Relaxed structures: Hf5AlSn2

One point defect at a time was put into Hf5AlSn2: Al vacancy; Sn vacancy. The perfect cell has 32 atoms. Its lattice was held, and the atoms relaxed.

Hf5AlSn2 (C2/c), relaxed in r2SCAN:
{"group": "C2/c", "cell": {"a": 12.336, "b": 11.033, "c": 5.518, "beta": 116.57}, "sites": [["Al", "4e", 0, 0, 0.25], ["Hf", "4e", 0, 0.5, 0.75], ["Hf", "8f", 0.076, 0.2159, 0.0763], ["Hf", "8f", 0.2159, 0.0759, 0.716], ["Sn", "8f", 0.1647, 0.3352, 0.6649]]}

Hf5AlSn2 (C2/c), relaxed in PBEsol:
{"group": "C2/c", "cell": {"a": 12.248, "b": 10.967, "c": 5.454, "beta": 116.44}, "sites": [["Al", "4e", 0, 0, 0.75], ["Hf", "4e", 0, 0.5, 0.75], ["Hf", "8f", 0.0759, 0.2164, 0.0763], ["Hf", "8f", 0.2164, 0.0759, 0.7165], ["Sn", "8f", 0.1649, 0.335, 0.665]]}

A neutral Al vacancy in Hf5AlSn2 (C2/c), 32-atom cell, relaxed in r2SCAN:
{"group": "C2", "cell": {"a": 12.336, "b": 11.033, "c": 11.035, "beta": 116.57}, "sites": [["Al", "2a", 0, 0.0001, 0], ["Al", "4c", 0.0004, 0.0002, 0.2442], ["Hf", "2a", 0, 0.4984, 0], ["Hf", "2b", 0, 0.5011, 0.5], ["Hf", "4c", 0.0016, 0.4998, 0.7508], ["Hf", "4c", 0.0731, 0.7897, 0.6612], ["Hf", "4c", 0.0742, 0.2107, 0.4119], ["Hf", "4c", 0.0755, 0.2178, 0.912], ["Hf", "4c", 0.0764, 0.7826, 0.1642], ["Hf", "4c", 0.2097, 0.0741, 0.7296], ["Hf", "4c", 0.2107, 0.9252, 0.4795], ["Hf", "4c", 0.2172, 0.9245, 0.983], ["Hf", "4c", 0.2181, 0.076, 0.2345], ["Sn", "4c", 0.164, 0.3347, 0.7041], ["Sn", "4c", 0.1644, 0.6651, 0.9582], ["Sn", "4c", 0.1655, 0.6642, 0.457], ["Sn", "4c", 0.1661, 0.3356, 0.2109]]}

A neutral Al vacancy in Hf5AlSn2 (C2/c), 32-atom cell, relaxed in PBEsol:
{"group": "C2", "cell": {"a": 12.248, "b": 10.967, "c": 10.907, "beta": 116.44}, "sites": [["Al", "2b", 0, 0, 0.5], ["Al", "4c", 0.0007, 0.0002, 0.7462], ["Hf", "2a", 0, 0.5002, 0], ["Hf", "2b", 0, 0.4991, 0.5], ["Hf", "4c", 0.0013, 0.4999, 0.2506], ["Hf", "4c", 0.0734, 0.789, 0.1607], ["Hf", "4c", 0.0743, 0.2117, 0.9125], ["Hf", "4c", 0.0754, 0.2179, 0.4116], ["Hf", "4c", 0.0761, 0.7821, 0.6644], ["Hf", "4c", 0.2108, 0.0739, 0.2293], ["Hf", "4c", 0.2124, 0.925, 0.9808], ["Hf", "4c", 0.2174, 0.9248, 0.4823], ["Hf", "4c", 0.2184, 0.0759, 0.7348], ["Sn", "4c", 0.1645, 0.3345, 0.2053], ["Sn", "4c", 0.1648, 0.6655, 0.4581], ["Sn", "4c", 0.1653, 0.6644, 0.9573], ["Sn", "4c", 0.1658, 0.3353, 0.7102]]}

A neutral Sn vacancy in Hf5AlSn2 (C2/c), 32-atom cell, relaxed in r2SCAN:
31
Lattice="-5.5164 -5.5164 -2.7588 5.5164 -5.5164 -2.7588 0 0 11.035" pbc="T T T"
Hf 0.862 -8.667 -2.762
Sn -1.677 -7.222 -2.822
Hf 3.087 -6.286 -2.747
Hf 0.241 -5.256 -1.397
Hf -0.831 -8.646 0.002
Sn 1.826 -7.324 -0.006
Hf -3.122 -6.345 -0.011
Hf 3.178 -4.627 0.022
Sn -1.795 -3.653 0.008
Hf 0.908 -2.335 0.03
Hf -0.014 -5.526 1.354
Al -0.007 -0.01 1.392
Hf 0.786 -8.642 2.766
Sn -1.846 -7.334 2.792
Hf 3.102 -6.404 2.753
Hf -3.138 -4.687 2.763
Sn 1.82 -3.717 2.75
Hf -0.838 -2.417 2.782
Al 5.492 -5.531 4.122
Al -0.003 -0.007 4.14
Hf 0.01 -5.517 4.171
Hf -1.094 -8.832 5.499
Sn 1.737 -7.391 5.534
Hf -3.336 -6.637 5.513
Hf 3.126 -4.703 5.487
Sn -1.894 -3.816 5.522
Hf 0.796 -2.395 5.49
Hf 0.308 -5.207 6.949
Hf -3.138 -4.701 8.273
Hf -0.828 -2.418 8.26
Al -0.024 -0.025 9.65

A neutral Sn vacancy in Hf5AlSn2 (C2/c), 32-atom cell, relaxed in PBEsol:
31
Lattice="-5.4836 -5.4836 -2.7268 5.4836 -5.4836 -2.7268 0 0 10.9071" pbc="T T T"
Sn -1.656 -7.175 -2.789
Hf 0.859 -8.611 -2.728
Hf 3.056 -6.241 -2.715
Hf 0.238 -5.224 -1.375
Hf -0.824 -8.586 -0.001
Sn 1.818 -7.28 -0.004
Hf -3.096 -6.305 -0.015
Hf 3.153 -4.597 0.021
Sn -1.783 -3.624 0.011
Hf 0.911 -2.329 0.029
Hf -0.013 -5.491 1.343
Al -0.006 -0.013 1.374
Hf 0.779 -8.58 2.736
Hf 3.078 -6.371 2.725
Hf -3.113 -4.658 2.73
Sn 1.816 -3.692 2.719
Sn -1.841 -7.29 2.752
Hf -0.832 -2.411 2.751
Hf 0.01 -5.486 4.118
Al 5.458 -5.496 4.076
Al -0.003 -0.008 4.092
Hf -1.094 -8.778 5.433
Hf -3.314 -6.607 5.447
Hf 3.097 -4.673 5.422
Hf 0.787 -2.391 5.427
Sn 1.725 -7.351 5.472
Sn -1.89 -3.801 5.459
Hf 0.312 -5.169 6.866
Hf -3.111 -4.674 8.18
Hf -0.821 -2.416 8.164
Al -0.024 -0.026 9.539
